Relaxed surfaces of Ca8Te9Sn2 (P-3m1)

Miller indices refer to the conventional cell with roughly a = 4.6 Å, c = 35.2 Å. A slab's termination, or an adsorbate's site, needn't be the most stable one. Unless it was free, the lattice is the bulk crystal's, which may come from another functional.

A (01-17) slab (32 Ca, 8 Sn and 36 Te atoms), relaxed in r2SCAN with the first 38 atoms held:
76
Lattice="4.5815 0 0 -2.2908 44.848 0 0 0 25.9657" pbc="T T F"
Sn 0 17.456 10.625
Ca 2.291 10.83 10.798
Te 0 12.95 10.811
Te 0 8.572 10.895
Ca 2.291 6.324 10.983
Te 0 4.077 11.072
Ca 2.291 1.829 11.16
Te 2.291 44.429 11.248
Ca 0 42.181 11.337
Te 2.291 39.934 11.425
Ca 0 37.686 11.514
Te 2.291 35.438 11.602
Ca 0 33.19 11.691
Te 2.291 30.943 11.779
Ca 0 28.695 11.867
Te 2.291 22.07 12.04
Te 2.291 26.448 11.955
Ca 0 24.19 12.052
Sn 2.291 17.563 12.225
Sn 2.291 19.913 13.741
Ca 0 13.287 13.914
Te 2.291 15.407 13.926
Te 2.291 11.029 14.01
Ca 0 8.782 14.098
Te 2.291 6.534 14.187
Ca 0 4.286 14.275
Te 2.291 2.038 14.364
Te 0 42.391 14.541
Ca 2.291 44.639 14.452
Ca 2.291 40.143 14.629
Te 0 37.895 14.717
Ca 2.291 35.648 14.806
Te 0 33.4 14.894
Ca 2.291 31.152 14.983
Te 0 28.905 15.071
Te 0 24.527 15.155
Ca 2.291 26.647 15.167
Sn 0 20.02 15.34
Sn 2.291 13.74 7.303
Te 2.291 10.861 7.62
Te 2.291 6.327 7.732
Ca 0 8.603 7.824
Te 2.291 1.77 7.916
Ca 0 4.043 7.987
Te 0 42.089 8.095
Ca 2.291 44.354 8.165
Te 0 37.572 8.274
Ca 2.291 39.833 8.342
Te 0 33.058 8.452
Ca 2.291 35.316 8.519
Te 0 28.537 8.627
Ca 2.291 30.797 8.697
Te 0 19.506 8.774
Te 0 23.986 8.801
Sn 0 14.953 8.93
Ca 2.291 26.268 8.876
Ca 2.291 21.683 9.028
Ca 2.291 15.793 16.938
Sn 0 22.523 17.036
Ca 2.291 11.209 17.09
Te 0 13.49 17.165
Te 0 17.971 17.191
Ca 2.291 6.68 17.269
Te 0 8.939 17.338
Ca 2.291 2.16 17.446
Te 0 4.418 17.514
Ca 0 42.492 17.623
Te 2.291 44.752 17.692
Ca 0 37.971 17.801
Te 2.291 40.236 17.87
Ca 0 33.433 17.979
Te 2.291 35.707 18.049
Ca 0 28.874 18.141
Te 2.291 31.149 18.233
Te 2.291 26.616 18.345
Sn 2.291 23.737 18.663

A (01-16) slab (32 Ca, 8 Sn and 36 Te atoms), relaxed in r2SCAN with the first 38 atoms held:
76
Lattice="4.5815 0 0 0 42.5051 0 0 0 26.5646" pbc="T T F"
Sn 2.291 17.914 10.797
Te 2.291 22.422 10.942
Ca 0 24.535 11.11
Te 2.291 26.794 11.179
Ca 0 29.042 11.256
Te 2.291 31.29 11.333
Ca 0 33.538 11.409
Te 2.291 35.787 11.486
Ca 0 38.035 11.562
Te 2.291 40.283 11.639
Ca 0 0.026 11.715
Te 2.291 2.274 11.792
Ca 0 4.522 11.868
Te 2.291 6.77 11.945
Ca 0 9.019 12.022
Te 2.291 11.266 12.098
Ca 0 13.525 12.168
Te 2.291 15.639 12.335
Sn 2.291 20.147 12.481
Sn 0 20.136 14.084
Te 0 24.644 14.229
Ca 2.291 26.758 14.397
Te 0 29.017 14.466
Ca 2.291 31.264 14.543
Te 0 33.513 14.62
Ca 2.291 35.761 14.696
Te 0 38.009 14.773
Ca 2.291 40.257 14.849
Te 0 0 14.926
Ca 2.291 2.248 15.002
Te 0 4.496 15.079
Ca 2.291 6.745 15.155
Te 0 8.993 15.232
Ca 2.291 11.241 15.309
Te 0 13.489 15.385
Ca 2.291 15.748 15.455
Te 0 17.861 15.622
Sn 0 22.369 15.768
Sn 0 15.582 7.19
Te 0 20.077 7.433
Ca 2.291 22.214 7.904
Te 0 24.561 7.864
Te 0 29.109 8.018
Ca 2.291 26.814 8.089
Ca 2.291 31.351 8.246
Te 0 33.625 8.17
Te 0 38.126 8.321
Ca 2.291 35.864 8.402
Te 0 0.109 8.472
Te 0 4.583 8.621
Ca 2.291 40.36 8.556
Ca 2.291 2.335 8.71
Te 0 9.03 8.771
Ca 2.291 6.791 8.865
Te 0 13.405 8.948
Ca 2.291 11.208 8.983
Sn 0 17.823 9.06
Sn 2.291 22.46 17.505
Te 2.291 26.878 17.617
Ca 0 29.075 17.581
Ca 0 33.492 17.699
Te 2.291 31.253 17.794
Te 2.291 35.7 17.943
Ca 0 37.948 17.854
Ca 0 42.428 18.008
Te 2.291 40.174 18.093
Te 2.291 2.157 18.244
Ca 0 4.419 18.163
Ca 0 8.932 18.319
Te 2.291 6.658 18.395
Te 2.291 11.174 18.546
Ca 0 13.469 18.476
Te 2.291 15.722 18.7
Ca 0 18.069 18.661
Te 2.291 20.206 19.132
Sn 2.291 24.701 19.375

A (0 2 -2 13) slab (56 Ca, 14 Sn and 63 Te atoms), relaxed in r2SCAN with the first 57 atoms held:
133
Lattice="4.5815 0 0 -2.2908 87.2944 0 0 0 24.7521" pbc="T T F"
Te 0 46.784 10.743
Ca 2.291 49.033 10.735
Te 0 51.282 10.727
Ca 2.291 53.542 10.711
Sn 0 15.401 10.777
Te 0 19.912 10.752
Ca 2.291 22.03 10.84
Te 0 24.29 10.824
Ca 2.291 26.539 10.816
Te 0 28.788 10.808
Ca 2.291 31.038 10.8
Te 0 33.287 10.792
Ca 2.291 35.537 10.784
Te 0 37.786 10.776
Ca 2.291 40.036 10.767
Te 0 42.285 10.759
Ca 2.291 44.535 10.751
Te 0 55.661 10.799
Sn 0 60.171 10.774
Te 0 4.309 12.343
Ca 2.291 6.558 12.335
Te 0 8.807 12.327
Ca 2.291 11.068 12.311
Ca 2.291 2.06 12.352
Te 0 13.186 12.399
Sn 0 17.696 12.375
Sn 2.291 60.221 12.377
Te 2.291 64.731 12.353
Ca 0 66.849 12.441
Te 2.291 69.109 12.425
Ca 0 71.358 12.417
Te 2.291 73.608 12.409
Ca 0 75.857 12.401
Te 2.291 78.107 12.392
Ca 0 80.356 12.384
Te 2.291 82.606 12.376
Ca 0 84.855 12.368
Te 2.291 87.104 12.36
Te 2.291 49.128 13.944
Ca 0 51.378 13.936
Te 2.291 53.627 13.928
Ca 0 55.887 13.912
Sn 2.291 17.746 13.978
Te 2.291 22.256 13.953
Ca 0 24.374 14.041
Te 2.291 26.634 14.025
Ca 0 28.883 14.017
Te 2.291 31.133 14.009
Ca 0 33.382 14.001
Te 2.291 35.632 13.993
Ca 0 37.881 13.985
Te 2.291 40.131 13.977
Ca 0 42.38 13.968
Te 2.291 44.629 13.96
Ca 0 46.879 13.952
Te 2.291 58.005 14
Sn 2.291 62.515 13.975
Sn 2.291 12.94 7.262
Te 2.291 17.444 7.336
Sn 2.291 56.564 7.34
Te 2.291 35.537 7.542
Te 2.291 40.057 7.524
Te 2.291 44.59 7.506
Te 2.291 49.15 7.485
Te 2.291 53.677 7.535
Te 2.291 21.937 7.591
Te 2.291 26.493 7.574
Te 2.291 31.019 7.559
Ca 0 19.609 7.721
Ca 0 24.21 7.739
Ca 0 28.747 7.722
Ca 0 33.272 7.706
Ca 0 37.793 7.691
Ca 0 42.318 7.675
Ca 0 46.857 7.659
Ca 0 51.416 7.66
Sn 2.291 15.258 9.044
Sn 0 57.73 8.988
Te 0 62.285 8.993
Te 2.291 1.994 9.101
Te 2.291 6.446 9.084
Te 2.291 10.825 9.096
Te 0 80.323 9.138
Te 0 84.813 9.12
Ca 0 8.634 9.216
Te 0 66.772 9.187
Te 0 71.308 9.178
Te 0 75.821 9.157
Ca 0 4.213 9.264
Ca 2.291 64.441 9.336
Ca 2.291 69.026 9.329
Ca 2.291 73.56 9.321
Ca 2.291 78.07 9.307
Ca 2.291 82.566 9.292
Ca 2.291 87.048 9.277
Ca 0 4.357 15.431
Ca 0 8.891 15.423
Ca 0 13.476 15.416
Ca 2.291 87.141 15.445
Ca 2.291 69.283 15.536
Ca 2.291 73.704 15.488
Ca 2.291 78.163 15.475
Ca 2.291 82.645 15.46
Te 2.291 2.095 15.595
Te 2.291 6.609 15.574
Te 2.291 11.144 15.565
Te 0 80.398 15.632
Te 0 84.889 15.614
Sn 0 62.659 15.708
Te 0 67.092 15.656
Te 0 71.471 15.669
Te 0 75.922 15.651
Te 2.291 15.632 15.76
Sn 2.291 20.187 15.764
Ca 2.291 44.645 17.046
Ca 2.291 49.17 17.03
Ca 2.291 53.707 17.013
Ca 2.291 58.308 17.032
Ca 2.291 26.5 17.092
Ca 2.291 31.06 17.093
Ca 2.291 35.599 17.077
Ca 2.291 40.124 17.061
Te 0 24.239 17.217
Te 0 33.327 17.246
Te 0 37.86 17.228
Te 0 42.38 17.211
Te 0 46.898 17.193
Te 0 51.423 17.178
Te 0 55.98 17.161
Te 0 28.767 17.267
Sn 0 21.352 17.412
Te 0 60.473 17.417
Sn 0 64.976 17.49

A (01-13) slab (48 Ca, 12 Sn and 54 Te atoms), relaxed in r2SCAN with the first 44 atoms held:
114
Lattice="9.163 0 0 -2.2908 37.1703 0 0 0 26.2963" pbc="T T F"
Te 2.291 13.224 11.172
Te 6.872 13.224 11.172
Ca 2.291 29.458 11.269
Ca 6.872 29.458 11.269
Ca 2.291 3.901 11.531
Ca 6.872 3.901 11.531
Te 2.291 20.134 11.628
Te 6.872 20.134 11.628
Te 0 31.605 11.939
Te 4.582 31.605 11.939
Te 0 6.048 12.202
Te 4.582 6.048 12.202
Ca 0 22.127 12.351
Ca 4.582 22.127 12.351
Sn 2.291 17.532 12.508
Sn 6.872 17.532 12.508
Ca 2.291 33.752 12.609
Ca 6.872 33.752 12.609
Ca 2.291 8.195 12.872
Ca 6.872 8.195 12.872
Te 2.291 24.287 13.017
Te 6.872 24.287 13.017
Te 0 35.9 13.279
Te 4.582 35.9 13.279
Te 0 10.342 13.542
Te 4.582 10.342 13.542
Ca 0 26.434 13.687
Ca 4.582 26.434 13.687
Ca 0 0.877 13.95
Ca 4.582 0.877 13.95
Sn 0 17.097 14.051
Sn 4.582 17.097 14.051
Ca 2.291 12.502 14.208
Ca 6.872 12.502 14.208
Te 2.291 28.581 14.357
Te 6.872 28.581 14.357
Te 2.291 3.024 14.62
Te 6.872 3.024 14.62
Te 0 14.495 14.931
Te 4.582 14.495 14.931
Ca 0 30.728 15.028
Ca 4.582 30.728 15.028
Ca 0 5.171 15.29
Ca 4.582 5.171 15.29
Te 0.003 18.887 7.547
Te 4.582 18.837 7.712
Ca 0 28.788 7.912
Sn -0.011 16.105 7.981
Ca 0.002 3.22 8.115
Ca 4.58 3.217 8.119
Te 2.29 30.553 8.19
Te 6.874 30.556 8.179
Te 2.291 5.078 8.266
Te 6.872 5.074 8.267
Ca 2.221 20.743 8.654
Ca 6.945 20.741 8.653
Ca 4.583 32.445 8.986
Ca 0 32.526 9.002
Sn 4.563 16.608 9.241
Te 4.583 22.947 9.174
Te 0 23.054 9.198
Ca 0 7.186 9.375
Ca 4.582 7.184 9.375
Te 2.302 34.728 9.408
Te 6.862 34.719 9.439
Te 2.293 9.196 9.69
Te 6.871 9.197 9.69
Sn 1.975 15.871 10.148
Sn 7.157 15.872 10.149
Ca 2.388 25.023 10.058
Ca 6.776 25.024 10.056
Ca 0.003 36.576 10.34
Ca 4.579 36.581 10.343
Te 0 27.222 10.486
Te 0.002 1.712 10.65
Ca 0.001 11.236 10.613
Ca 4.581 11.241 10.607
Te 4.581 27.257 10.592
Te 4.58 1.713 10.657
Te 0.003 21.309 15.542
Te 4.583 21.311 15.532
Te 2.292 32.898 15.623
Te 2.291 7.359 15.823
Te 6.871 7.359 15.825
Te 6.872 32.909 15.752
Ca 2.293 23.391 16.03
Ca 6.872 23.393 16.037
Ca 0.08 35.093 16.266
Ca 4.503 35.094 16.266
Ca -0.006 9.415 16.525
Ca 4.587 9.415 16.528
Sn 0.327 18.655 16.466
Sn 4.29 18.656 16.462
Te 0.009 25.436 16.74
Te 4.574 25.43 16.764
Te 6.873 37.01 16.975
Te 2.291 37.095 16.989
Te 2.291 11.538 17.284
Te 6.871 11.58 17.301
Sn 6.893 17.85 17.309
Ca 2.291 27.629 17.298
Ca 6.872 27.566 17.283
Ca 2.276 2.202 17.652
Ca 6.888 2.201 17.652
Ca 0.051 13.739 17.902
Ca 4.528 13.741 17.902
Te 4.573 29.598 18.048
Te 0.009 29.596 18.057
Te 0 4.133 18.184
Te 4.582 4.116 18.177
Ca 6.873 31.327 18.369
Sn 2.304 18.34 18.637
Te 6.872 15.67 18.881
Te 2.289 15.576 19.036
